Relaxed structures: Ag2ZnSiTe4

In Ag2ZnSiTe4, one Si atom in 5 was replaced by Ga or Bi. All runs used one cell of 40 atoms, in which the atoms and the lattice relaxed.

Ag2ZnSiTe4 (I-4), relaxed in r2SCAN+D4:
{"group": "I-4", "cell": {"a": 6.305, "c": 11.858}, "sites": [["Ag", "2a", 0, 0, 0], ["Ag", "2d", 0, 0.5, 0.75], ["Si", "2c", 0, 0.5, 0.25], ["Te", "8g", 0.2237, 0.2596, 0.373], ["Zn", "2b", 0, 0, 0.5]]}

Ga substituting for Si in Ag2ZnSiTe4 (I-4), 1 in 5, relaxed in r2SCAN:
{"group": "I-4", "cell": {"a": 14.13, "c": 11.987}, "sites": [["Ag", "2a", 0, 0, 0], ["Ag", "2c", 0, 0.5, 0.25], ["Ag", "8g", 0.0976, 0.7012, 0.4994], ["Ag", "8g", 0.1013, 0.1996, 0.7548], ["Ga", "2b", 0, 0, 0.5], ["Si", "8g", 0.1014, 0.6996, 0.999], ["Te", "8g", 0.0406, 0.3436, 0.1191], ["Te", "8g", 0.0438, 0.8554, 0.3723], ["Te", "8g", 0.0593, 0.3571, 0.6254], ["Te", "8g", 0.06, 0.841, 0.877], ["Te", "8g", 0.2392, 0.2572, 0.3784], ["Zn", "2d", 0, 0.5, 0.75], ["Zn", "8g", 0.0965, 0.2023, 0.2489]]}

Ga substituting for Si in Ag2ZnSiTe4 (I-4), 1 in 5, relaxed in PBEsol:
{"group": "I-4", "cell": {"a": 13.915, "c": 11.97}, "sites": [["Ag", "2a", 0, 0, 0], ["Ag", "2c", 0, 0.5, 0.25], ["Ag", "8g", 0.0976, 0.7005, 0.4995], ["Ag", "8g", 0.1013, 0.2, 0.7547], ["Ga", "2b", 0, 0, 0.5], ["Si", "8g", 0.1016, 0.6999, 0.9992], ["Te", "8g", 0.042, 0.3449, 0.1201], ["Te", "8g", 0.0455, 0.854, 0.3722], ["Te", "8g", 0.0578, 0.3556, 0.6257], ["Te", "8g", 0.0582, 0.8428, 0.8765], ["Te", "8g", 0.2409, 0.255, 0.3779], ["Zn", "2d", 0, 0.5, 0.75], ["Zn", "8g", 0.0966, 0.2021, 0.2489]]}

Ga substituting for Si in Ag2ZnSiTe4 (I-4), 1 in 5, relaxed in r2SCAN+D4:
{"group": "I-4", "cell": {"a": 14.073, "c": 11.914}, "sites": [["Ag", "2a", 0, 0, 0], ["Ag", "2c", 0, 0.5, 0.25], ["Ag", "8g", 0.0976, 0.7012, 0.4996], ["Ag", "8g", 0.1012, 0.1998, 0.7551], ["Ga", "2b", 0, 0, 0.5], ["Si", "8g", 0.1015, 0.6996, 0.9989], ["Te", "8g", 0.0408, 0.3437, 0.1192], ["Te", "8g", 0.044, 0.8553, 0.3722], ["Te", "8g", 0.0591, 0.357, 0.6256], ["Te", "8g", 0.0601, 0.8413, 0.8768], ["Te", "8g", 0.2392, 0.2569, 0.3783], ["Zn", "2d", 0, 0.5, 0.75], ["Zn", "8g", 0.0965, 0.2024, 0.2488]]}

Ga substituting for Si in Ag2ZnSiTe4 (I-4), 1 in 5, relaxed in HSE06:
{"group": "I-4", "cell": {"a": 14.163, "c": 12.024}, "sites": [["Ag", "2a", 0, 0, 0], ["Ag", "2c", 0, 0.5, 0.25], ["Ag", "8g", 0.0978, 0.7011, 0.4991], ["Ag", "8g", 0.1014, 0.1997, 0.7545], ["Ga", "2b", 0, 0, 0.5], ["Si", "8g", 0.1013, 0.6996, 0.9988], ["Te", "8g", 0.0396, 0.3435, 0.1184], ["Te", "8g", 0.0438, 0.8557, 0.3728], ["Te", "8g", 0.06, 0.8401, 0.8775], ["Te", "8g", 0.0602, 0.3573, 0.6245], ["Te", "8g", 0.2391, 0.2582, 0.3794], ["Zn", "2d", 0, 0.5, 0.75], ["Zn", "8g", 0.0965, 0.2024, 0.249]]}

Bi substituting for Si in Ag2ZnSiTe4 (I-4), 1 in 5, spin-polarized, relaxed in r2SCAN:
{"group": "I-4", "cell": {"a": 14.21, "c": 12.12}, "sites": [["Ag", "2a", 0, 0, 0], ["Ag", "2c", 0, 0.5, 0.25], ["Ag", "8g", 0.0945, 0.6994, 0.5021], ["Ag", "8g", 0.1005, 0.2053, 0.7668], ["Bi", "2b", 0, 0, 0.5], ["Si", "8g", 0.1035, 0.698, 0.998], ["Te", "8g", 0.0386, 0.3469, 0.1142], ["Te", "8g", 0.0504, 0.8416, 0.3542], ["Te", "8g", 0.0602, 0.3568, 0.6284], ["Te", "8g", 0.0628, 0.8405, 0.8801], ["Te", "8g", 0.235, 0.2546, 0.3811], ["Zn", "2d", 0, 0.5, 0.75], ["Zn", "8g", 0.0983, 0.2072, 0.2408]]}

Bi substituting for Si in Ag2ZnSiTe4 (I-4), 1 in 5, spin-polarized, relaxed in PBEsol (doubtful):
{"group": "I-4", "cell": {"a": 13.998, "c": 12.088}, "sites": [["Ag", "2a", 0, 0, 0], ["Ag", "2c", 0, 0.5, 0.25], ["Ag", "8g", 0.0946, 0.6979, 0.5021], ["Ag", "8g", 0.1008, 0.2044, 0.7637], ["Bi", "2b", 0, 0, 0.5], ["Si", "8g", 0.1034, 0.6991, 0.9982], ["Te", "8g", 0.0399, 0.3476, 0.1162], ["Te", "8g", 0.0511, 0.839, 0.3555], ["Te", "8g", 0.0591, 0.3556, 0.6285], ["Te", "8g", 0.0601, 0.8427, 0.8787], ["Te", "8g", 0.2381, 0.2525, 0.3811], ["Zn", "2d", 0, 0.5, 0.75], ["Zn", "8g", 0.0995, 0.2063, 0.2422]]}

Bi substituting for Si in Ag2ZnSiTe4 (I-4), 1 in 5, spin-polarized, relaxed in r2SCAN+D4:
{"group": "I-4", "cell": {"a": 14.142, "c": 12.06}, "sites": [["Ag", "2a", 0, 0, 0], ["Ag", "2c", 0, 0.5, 0.25], ["Ag", "8g", 0.0943, 0.6997, 0.5025], ["Ag", "8g", 0.1004, 0.2055, 0.7676], ["Bi", "2b", 0, 0, 0.5], ["Si", "8g", 0.1036, 0.698, 0.998], ["Te", "8g", 0.039, 0.3472, 0.114], ["Te", "8g", 0.0508, 0.8415, 0.3537], ["Te", "8g", 0.06, 0.3565, 0.6288], ["Te", "8g", 0.0629, 0.8409, 0.8801], ["Te", "8g", 0.2348, 0.2542, 0.381], ["Zn", "2d", 0, 0.5, 0.75], ["Zn", "8g", 0.0982, 0.2074, 0.2406]]}

Bi substituting for Si in Ag2ZnSiTe4 (I-4), 1 in 5, spin-polarized, relaxed in HSE06:
{"group": "I-4", "cell": {"a": 14.242, "c": 12.156}, "sites": [["Ag", "2a", 0, 0, 0], ["Ag", "2c", 0, 0.5, 0.25], ["Ag", "8g", 0.0953, 0.6983, 0.5014], ["Ag", "8g", 0.1002, 0.205, 0.7643], ["Bi", "2b", 0, 0, 0.5], ["Si", "8g", 0.1034, 0.6984, 0.9981], ["Te", "8g", 0.0373, 0.3461, 0.1147], ["Te", "8g", 0.0494, 0.8424, 0.3562], ["Te", "8g", 0.0609, 0.3572, 0.6268], ["Te", "8g", 0.0624, 0.8395, 0.8805], ["Te", "8g", 0.2361, 0.256, 0.3817], ["Zn", "2d", 0, 0.5, 0.75], ["Zn", "8g", 0.0993, 0.2067, 0.2415]]}
